Relaxed structures: BeCd3Te4

In BeCd3Te4, one Te atom in 16 was replaced by S or Se. All runs used one cell of 32 atoms, in which the atoms and the lattice relaxed.

S substituting for Te in BeCd3Te4 (P-43m), 1 in 16, relaxed in HSE06 (VASP):
{"group": "R3m", "cell": {"a": 17.791, "c": 10.839}, "sites": [["Be", "3a", 0, 0, 0.0281], ["Be", "9b", 0.1668, 0.3336, 0.332], ["Cd", "9b", 0.0823, 0.1647, 0.67], ["Cd", "9b", 0.1552, 0.0776, 0.3237], ["Cd", "18c", 0.0015, 0.2514, 0.9984], ["S", "3a", 0, 0, 0.2243], ["Te", "9b", 0.0005, 0.5002, 0.2279], ["Te", "9b", 0.0744, 0.1488, 0.9305], ["Te", "9b", 0.1807, 0.0903, 0.586], ["Te", "18c", 0.0152, 0.2551, 0.2578]]}

S substituting for Te in BeCd3Te4 (P-43m), 1 in 16, relaxed in PBEsol (GPAW):
{"group": "R3m", "cell": {"a": 17.581, "c": 10.717}, "sites": [["Be", "3a", 0, 0, 0.0275], ["Be", "9b", 0.1668, 0.3337, 0.3319], ["Cd", "9b", 0.0823, 0.1647, 0.6701], ["Cd", "9b", 0.1547, 0.0773, 0.3241], ["Cd", "18c", 0.0016, 0.2515, 0.9983], ["S", "3a", 0, 0, 0.2261], ["Te", "9b", 0.0006, 0.5003, 0.2291], ["Te", "9b", 0.0746, 0.1493, 0.93], ["Te", "9b", 0.18, 0.09, 0.5855], ["Te", "18c", 0.0144, 0.2545, 0.2574]]}

S substituting for Te in BeCd3Te4 (P-43m), 1 in 16, relaxed in r2SCAN (VASP):
{"group": "R3m", "cell": {"a": 17.806, "c": 10.85}, "sites": [["Be", "3a", 0, 0, 0.0284], ["Be", "9b", 0.1667, 0.3335, 0.3319], ["Cd", "9b", 0.0824, 0.1647, 0.6702], ["Cd", "9b", 0.1547, 0.0774, 0.3239], ["Cd", "18c", 0.0016, 0.2515, 0.9983], ["S", "3a", 0, 0, 0.2244], ["Te", "9b", 0.0005, 0.5002, 0.2286], ["Te", "9b", 0.0746, 0.1492, 0.9303], ["Te", "9b", 0.1802, 0.0901, 0.5857], ["Te", "18c", 0.0147, 0.2547, 0.2576]]}

Se substituting for Te in BeCd3Te4 (P-43m), 1 in 16, relaxed in HSE06 (VASP):
{"group": "R3m", "cell": {"a": 17.827, "c": 10.885}, "sites": [["Be", "3a", 0, 0, 0.5163], ["Be", "9b", 0.1668, 0.3335, 0.8324], ["Cd", "9b", 0.0827, 0.1655, 0.1688], ["Cd", "9b", 0.1595, 0.0798, 0.8275], ["Cd", "18c", 0.0009, 0.2509, 0.4991], ["Se", "3a", 0, 0, 0.7254], ["Te", "9b", 0.0003, 0.5002, 0.7276], ["Te", "9b", 0.0749, 0.1499, 0.4281], ["Te", "9b", 0.1812, 0.0906, 0.088], ["Te", "18c", 0.0153, 0.2561, 0.7577]]}

Se substituting for Te in BeCd3Te4 (P-43m), 1 in 16, relaxed in PBEsol (GPAW):
{"group": "R3m", "cell": {"a": 17.618, "c": 10.761}, "sites": [["Be", "3a", 0, 0, 0.5158], ["Be", "9b", 0.1668, 0.3336, 0.8325], ["Cd", "9b", 0.0827, 0.1655, 0.1688], ["Cd", "9b", 0.1594, 0.0797, 0.8279], ["Cd", "18c", 0.0009, 0.251, 0.499], ["Se", "3a", 0, 0, 0.7267], ["Te", "9b", 0.0004, 0.5002, 0.7288], ["Te", "9b", 0.0753, 0.1505, 0.4276], ["Te", "9b", 0.1804, 0.0902, 0.0876], ["Te", "18c", 0.0145, 0.2556, 0.7573]]}

Se substituting for Te in BeCd3Te4 (P-43m), 1 in 16, relaxed in r2SCAN (VASP):
{"group": "R3m", "cell": {"a": 17.841, "c": 10.895}, "sites": [["Be", "3a", 0, 0, 0.0165], ["Be", "9b", 0.1667, 0.3334, 0.3324], ["Cd", "9b", 0.0827, 0.1655, 0.6689], ["Cd", "9b", 0.1593, 0.0796, 0.3277], ["Cd", "18c", 0.001, 0.251, 0.999], ["Se", "3a", 0, 0, 0.2256], ["Te", "9b", 0.0003, 0.5001, 0.2283], ["Te", "9b", 0.0751, 0.1503, 0.9279], ["Te", "9b", 0.1807, 0.0903, 0.5877], ["Te", "18c", 0.0148, 0.2557, 0.2575]]}
